Relaxed structures: Fm-3m Cu(110) on P63/mmc YCuO2(10-10)

9 cells of Cu(110) on 2 of YCuO2(10-10), with [001] along [1-210]; the film is strained by −0.1% and −1.4% in the plane and +1.0% along its normal. The learned potential PET-MAD placed the film on the substrate, for up to three pairs of terminations. DFT then relaxed up to 6 Å on each side of the interface, with the rest of the substrate held and the rest of the film rigid, and the same atoms of each slab alone.

The interface (Cu114O48Y24), relaxed in r2SCAN+rVV10:
186
Lattice="3.5188 0 0 0 22.6943 0 0 0 43.2" pbc="T T F"
O 0.004 1.032 6.7
Cu 0.005 2.835 6.733
O 3.514 4.636 6.703
O 0.004 12.379 6.7
Cu 0.005 14.182 6.733
O 3.514 15.984 6.703
Y 1.762 0.182 7.627
Y 1.755 5.492 7.628
Y 1.762 11.529 7.627
Y 1.755 16.839 7.628
O 3.517 6.703 8.599
O 0.005 10.316 8.6
O 3.517 18.05 8.599
O 0.005 21.663 8.6
Cu 0.002 8.51 8.691
Cu 0.002 19.857 8.691
O 1.761 1.027 9.661
Cu 1.76 2.837 9.652
O 1.759 4.646 9.662
O 1.761 12.375 9.661
Cu 1.76 14.184 9.652
O 1.759 15.994 9.662
Y 3.518 5.713 10.647
Y 0.001 11.309 10.647
Y 3.518 17.061 10.647
Y 0.001 22.656 10.647
O 1.759 6.698 11.666
Cu 1.759 8.51 11.666
O 1.759 10.323 11.666
O 1.759 18.045 11.666
Cu 1.759 19.858 11.666
O 1.759 21.67 11.666
O 0 1.024 12.682
Cu 0 2.837 12.682
O 0 4.649 12.682
O 0 12.371 12.682
Cu 0 14.184 12.682
O 0 15.997 12.682
Y 1.759 0 13.698
Y 1.759 5.674 13.698
Y 1.759 11.347 13.698
Y 1.759 17.021 13.698
O 0 6.698 14.714
Cu 0 8.51 14.714
O 0 10.323 14.714
O 0 18.045 14.714
Cu 0 19.858 14.714
O 0 21.67 14.714
O 1.759 1.024 15.73
Cu 1.759 2.837 15.73
O 1.759 4.649 15.73
O 1.759 12.371 15.73
Cu 1.759 14.184 15.73
O 1.759 15.997 15.73
Y 0 0 16.745
Y 0 5.674 16.745
Y 0 11.347 16.745
Y 0 17.021 16.745
O 1.759 6.698 17.761
Cu 1.759 8.51 17.761
O 1.759 10.323 17.761
O 1.759 18.045 17.761
Cu 1.759 19.858 17.761
O 1.759 21.67 17.761
O 0 1.025 18.784
Cu 0 2.841 18.788
O 0.001 4.657 18.79
O 0.001 12.377 18.77
Cu 0 14.189 18.775
O 0 16 18.778
Y 1.76 5.717 19.798
Y 1.76 11.333 19.795
Y 1.76 17.047 19.8
Y 1.76 22.665 19.795
O 0.001 10.341 20.837
O 0.001 18.056 20.827
O 0.001 6.697 20.875
O 0.001 21.7 20.884
Cu 0.001 8.52 20.963
Cu 0.001 19.877 20.969
O 1.76 1.073 21.745
Cu 1.76 2.852 21.777
O 1.76 4.63 21.757
O 1.76 12.428 21.753
Cu 1.76 14.208 21.765
O 1.76 15.988 21.783
Y 0.001 0.17 22.845
Y 0.001 5.552 22.848
Y 0.001 11.474 22.832
Y 0.001 16.962 22.844
Cu 1.76 8.464 23.201
Cu 1.76 19.979 23.172
O 1.76 10.257 23.372
O 1.76 18.19 23.356
O 1.761 6.68 23.601
O 1.761 21.758 23.633
Cu 1.762 3.04 25.156
Cu 1.762 10.552 25.315
Cu 1.762 13.131 25.262
Cu 1.762 15.601 25.317
Cu 1.762 18.175 25.315
Cu 1.762 0.552 25.374
Cu 1.762 5.561 25.361
Cu 1.762 8.028 25.52
Cu 1.762 20.76 25.451
Cu 0.003 1.806 26.431
Cu 0.003 4.279 26.427
Cu 0.003 11.87 26.449
Cu 0.003 14.369 26.452
Cu 0.003 16.88 26.479
Cu 0.003 9.335 26.599
Cu 0.003 19.435 26.566
Cu 0.003 21.991 26.629
Cu 0.003 6.789 26.652
Cu 1.762 0.547 27.842
Cu 1.762 3.039 27.76
Cu 1.762 5.526 27.831
Cu 1.762 10.623 27.791
Cu 1.762 13.128 27.789
Cu 1.762 15.635 27.81
Cu 1.762 18.152 27.785
Cu 1.762 8.08 27.905
Cu 1.762 20.689 27.862
Cu 0.003 14.383 29.046
Cu 0.003 1.796 29.05
Cu 0.003 4.281 29.052
Cu 0.003 6.804 29.134
Cu 0.003 9.358 29.119
Cu 0.003 11.876 29.057
Cu 0.003 16.899 29.064
Cu 0.003 19.419 29.105
Cu 0.003 21.963 29.12
Cu 1.762 3.038 30.337
Cu 1.762 5.543 30.348
Cu 1.762 10.62 30.336
Cu 1.762 13.131 30.337
Cu 1.762 15.642 30.34
Cu 1.762 18.158 30.333
Cu 1.762 0.533 30.351
Cu 1.762 8.085 30.37
Cu 1.762 20.689 30.356
Cu 0.003 1.779 31.62
Cu 0.003 4.301 31.62
Cu 0.003 6.822 31.62
Cu 0.003 9.344 31.62
Cu 0.003 11.865 31.62
Cu 0.003 14.387 31.62
Cu 0.003 16.908 31.62
Cu 0.003 19.43 31.62
Cu 0.003 21.952 31.62
Cu 1.762 0.518 32.868
Cu 1.762 3.04 32.868
Cu 1.762 5.561 32.868
Cu 1.762 8.083 32.868
Cu 1.762 10.604 32.868
Cu 1.762 13.126 32.868
Cu 1.762 15.648 32.868
Cu 1.762 18.169 32.868
Cu 1.762 20.691 32.868
Cu 0.003 1.781 34.117
Cu 0.003 4.302 34.117
Cu 0.003 6.824 34.117
Cu 0.003 9.345 34.117
Cu 0.003 11.867 34.117
Cu 0.003 14.389 34.117
Cu 0.003 16.91 34.117
Cu 0.003 19.432 34.117
Cu 0.003 21.953 34.117
Cu 1.761 0.516 35.414
Cu 1.761 3.038 35.414
Cu 1.761 5.56 35.414
Cu 1.761 8.081 35.414
Cu 1.761 10.603 35.414
Cu 1.761 13.124 35.414
Cu 1.761 15.646 35.414
Cu 1.761 18.168 35.414
Cu 1.761 20.689 35.414
Cu 0.001 1.776 36.57
Cu 0.001 4.298 36.57
Cu 0.001 6.819 36.57
Cu 0.001 9.341 36.57
Cu 0.001 11.862 36.57
Cu 0.001 14.384 36.57
Cu 0.001 16.905 36.57
Cu 0.001 19.427 36.57
Cu 0.001 21.949 36.57

The strained slab of Fm-3m Cu(110) alone (Cu90), relaxed in r2SCAN+rVV10:
90
Lattice="3.5188 0 0 0 22.6943 0 0 0 25.6" pbc="T T F"
Cu 1.765 0.525 7.17
Cu 1.764 3.046 7.169
Cu 1.764 5.568 7.169
Cu 1.764 8.089 7.17
Cu 1.764 10.611 7.17
Cu 1.764 13.133 7.17
Cu 1.764 15.654 7.17
Cu 1.764 18.176 7.17
Cu 1.764 20.698 7.17
Cu 0.005 1.787 8.325
Cu 0.005 4.308 8.323
Cu 0.005 6.829 8.324
Cu 0.005 9.351 8.324
Cu 0.005 11.873 8.324
Cu 0.005 14.394 8.324
Cu 0.005 16.916 8.324
Cu 0.005 19.438 8.324
Cu 0.005 21.959 8.324
Cu 1.765 0.527 9.64
Cu 1.765 3.049 9.64
Cu 1.765 5.57 9.639
Cu 1.765 8.092 9.64
Cu 1.764 10.614 9.64
Cu 1.765 13.135 9.64
Cu 1.764 15.657 9.64
Cu 1.765 18.178 9.64
Cu 1.765 20.7 9.64
Cu 0.005 1.789 10.893
Cu 0.005 4.31 10.891
Cu 0.005 6.831 10.892
Cu 0.005 9.353 10.892
Cu 0.005 11.875 10.892
Cu 0.005 14.396 10.892
Cu 0.005 16.918 10.892
Cu 0.005 19.44 10.892
Cu 0.005 21.961 10.892
Cu 1.765 0.528 12.162
Cu 1.765 3.05 12.162
Cu 1.765 5.571 12.162
Cu 1.765 8.092 12.162
Cu 1.765 10.614 12.162
Cu 1.765 13.136 12.162
Cu 1.765 15.658 12.162
Cu 1.765 18.179 12.162
Cu 1.765 20.701 12.162
Cu 0.006 1.789 13.431
Cu 0.006 4.311 13.431
Cu 0.006 6.832 13.431
Cu 0.006 9.354 13.431
Cu 0.006 11.875 13.431
Cu 0.006 14.397 13.431
Cu 0.006 16.918 13.431
Cu 0.006 19.44 13.431
Cu 0.006 21.962 13.431
Cu 1.765 0.528 14.679
Cu 1.765 3.05 14.679
Cu 1.765 5.571 14.679
Cu 1.765 8.093 14.679
Cu 1.765 10.614 14.679
Cu 1.765 13.136 14.679
Cu 1.765 15.658 14.679
Cu 1.765 18.179 14.679
Cu 1.765 20.701 14.679
Cu 0.006 1.791 15.928
Cu 0.006 4.312 15.928
Cu 0.006 6.834 15.928
Cu 0.006 9.355 15.928
Cu 0.006 11.877 15.928
Cu 0.006 14.399 15.928
Cu 0.006 16.92 15.928
Cu 0.006 19.442 15.928
Cu 0.006 21.963 15.928
Cu 1.764 0.526 17.225
Cu 1.764 3.048 17.225
Cu 1.764 5.57 17.225
Cu 1.764 8.091 17.225
Cu 1.764 10.613 17.225
Cu 1.764 13.134 17.225
Cu 1.764 15.656 17.225
Cu 1.764 18.178 17.225
Cu 1.764 20.699 17.225
Cu 0.003 1.786 18.381
Cu 0.003 4.308 18.381
Cu 0.003 6.829 18.381
Cu 0.003 9.351 18.381
Cu 0.003 11.872 18.381
Cu 0.003 14.394 18.381
Cu 0.003 16.916 18.381
Cu 0.003 19.437 18.381
Cu 0.003 21.959 18.381
